Relaxed surfaces of MnCl2 (Fd-3m)

Miller indices refer to the conventional cell with roughly a = 10.4 Å. A slab's termination, or an adsorbate's site, needn't be the most stable one. Unless it was free, the lattice is the bulk crystal's, which may come from another functional.

A (100) slab (16 Cl and 8 Mn atoms, net moment 40 μB), relaxed in r2SCAN+rVV10+U:
24
Lattice="7.3322 0 0 0 7.3322 0 0 0 22.1575" pbc="T T F"
Cl 0.152 0 6.942
Cl 3.514 0 6.942
Cl 0.163 3.666 7.216
Cl 3.503 3.666 7.216
Mn 1.833 1.707 7.343
Mn 1.833 5.625 7.343
Cl 1.833 1.908 9.821
Cl 5.499 1.913 9.819
Mn 3.679 3.666 9.771
Mn 7.319 3.666 9.771
Cl 1.833 5.425 9.821
Cl 5.499 5.42 9.819
Cl 3.741 0 12.337
Cl 7.258 0 12.337
Cl 3.746 3.666 12.339
Cl 7.253 3.666 12.339
Mn 5.499 1.846 12.387
Mn 5.499 5.486 12.387
Mn 0.126 0 14.815
Mn 3.54 0 14.815
Cl 5.499 1.67 14.941
Cl 5.499 5.662 14.941
Cl 1.833 1.681 15.215
Cl 1.833 5.651 15.215

A (110) slab (24 Cl and 12 Mn atoms, net moment 60 μB), relaxed in r2SCAN+rVV10+U:
36
Lattice="7.3322 0 0 0 10.3693 0 0 0 25.2783" pbc="T T F"
Cl 6.929 2.249 6.985
Cl 0.404 8.12 6.985
Mn 0 0 7.687
Mn 5.624 2.454 9.044
Cl 5.508 5.014 8.971
Cl 1.825 5.355 8.971
Mn 1.708 7.915 9.044
Cl 5.387 0.036 9.062
Cl 1.945 10.333 9.062
Mn 3.666 5.185 10.731
Cl 3.752 2.653 10.755
Mn 0 5.185 10.766
Cl 3.58 7.717 10.755
Cl 7.325 2.648 10.852
Cl 0.007 7.721 10.852
Cl 5.487 5.124 12.513
Cl 1.845 5.245 12.513
Mn 5.476 2.592 12.639
Mn 1.856 7.777 12.639
Cl 5.487 0.061 12.765
Cl 1.845 10.308 12.765
Cl 7.325 2.536 14.426
Cl 0.007 7.833 14.426
Mn 0 0 14.512
Mn 3.666 0 14.547
Cl 3.752 2.532 14.523
Cl 3.58 7.837 14.523
Mn 5.624 2.731 16.234
Cl 5.387 5.148 16.216
Cl 1.945 5.221 16.216
Mn 1.708 7.639 16.234
Cl 5.508 0.171 16.307
Cl 1.825 10.199 16.307
Mn 0 5.185 17.591
Cl 6.929 2.935 18.294
Cl 0.404 7.434 18.294

A (311) slab (32 Cl and 16 Mn atoms, net moment 80 μB), relaxed in r2SCAN+rVV10+U with the first 19 atoms held:
48
Lattice="7.3322 0 0 -3.6661 12.159 0 0 0 26.7858" pbc="T T F"
Mn 0 3.316 11.094
Mn 3.666 3.316 11.094
Mn 1.833 9.396 11.094
Cl 1.833 4.931 11.799
Cl 5.499 4.888 11.89
Cl 0.071 11.032 11.921
Cl 3.595 11.032 11.921
Mn 5.499 0.553 12.657
Cl -0.071 2.232 13.393
Cl 3.737 2.232 13.393
Cl 1.833 8.376 13.423
Cl -1.833 8.333 13.514
Mn 5.499 3.869 14.22
Mn 0 9.948 14.22
Mn 3.666 9.948 14.22
Cl 1.833 11.563 14.926
Cl -0.071 5.505 15.047
Cl 3.737 5.505 15.047
Cl -1.833 11.521 15.017
Cl 1.829 1.563 6.196
Cl -1.833 7.484 7.024
Cl 1.832 7.341 7.297
Mn 1.833 2.762 8.043
Mn -0.128 8.82 8.113
Mn 3.793 8.82 8.112
Cl -1.834 10.486 8.56
Cl 1.833 10.364 8.732
Cl 0.079 4.383 8.765
Cl 3.587 4.384 8.765
Mn 1.832 6.089 9.508
Cl 1.834 1.725 10.307
Cl 0.068 7.716 10.347
Cl 3.598 7.715 10.346
Cl 5.499 1.705 10.381
Mn -1.889 7.168 15.797
Cl -0.084 8.779 16.5
Cl 1.833 2.761 16.628
Cl 5.55 2.895 16.607
Cl 3.79 8.926 16.592
Mn 0.052 4.483 17.254
Mn -1.717 10.544 17.307
Mn 3.618 4.431 17.516
Cl 5.508 6.001 18.094
Cl 0.267 11.723 18.132
Cl 1.748 5.833 18.239
Mn 2.457 1.354 18.571
Cl -3.1 12.051 18.638
Cl 3.585 3.101 19.647

A (210) slab (40 Cl and 20 Mn atoms, net moment 100 μB), relaxed in r2SCAN+rVV10+U:
60
Lattice="10.3693 0 0 -5.1846 11.5932 0 0 0 24.8487" pbc="T T F"
Cl 6.444 5.229 5.659
Cl 2.997 0.53 6.933
Cl 7.498 0.067 7.109
Mn -2.59 5.822 7.309
Cl -0.108 5.853 7.313
Mn 5.275 0.57 7.636
Cl 2.377 8.211 8.219
Cl 0.133 2.369 8.392
Cl -2.495 8.068 8.389
Mn 2.674 2.345 8.539
Cl 5.064 2.765 8.484
Mn 0.045 8.058 8.624
Mn 2.596 10.419 9.245
Cl -0.028 10.432 9.433
Cl 7.778 4.696 9.526
Cl 5.117 10.452 9.5
Mn -0.053 4.603 9.573
Cl 2.44 4.624 9.654
Mn -0.059 1.131 10.627
Cl 7.783 1.07 10.592
Mn -2.692 6.94 10.719
Cl 2.488 1.231 10.758
Cl -0.142 6.873 10.766
Cl 5.159 6.946 10.757
Cl 2.563 9.353 11.68
Cl -0.046 3.404 11.8
Cl -2.744 9.207 11.833
Mn 5.068 9.264 11.771
Mn 2.485 3.5 11.977
Cl 5.035 3.53 11.986
Cl 5.035 11.541 12.863
Mn 2.485 11.571 12.872
Cl 5.139 0.074 13.049
Cl 7.625 5.864 13.016
Mn 5.068 5.808 13.077
Cl 2.563 5.718 13.168
Cl 7.672 2.247 14.091
Mn -2.692 8.131 14.129
Cl 5.159 8.125 14.091
Cl -0.142 8.198 14.083
Mn 5.126 2.347 14.222
Cl 2.598 2.408 14.257
Cl 2.44 10.448 15.195
Cl 5.117 4.619 15.348
Cl -2.591 10.375 15.323
Mn -0.053 10.468 15.275
Cl -0.028 4.639 15.416
Mn 2.596 4.652 15.603
Mn 0.045 7.014 16.225
Mn 7.859 1.133 16.31
Cl -0.12 0.712 16.365
Cl 5.318 1.109 16.457
Cl -2.495 7.003 16.46
Cl 2.377 6.86 16.63
Mn 0.09 2.908 17.213
Mn -2.59 9.249 17.54
Cl -0.108 9.219 17.536
Cl 2.313 3.411 17.74
Cl 8.182 2.948 17.915
Cl -3.925 9.842 19.189
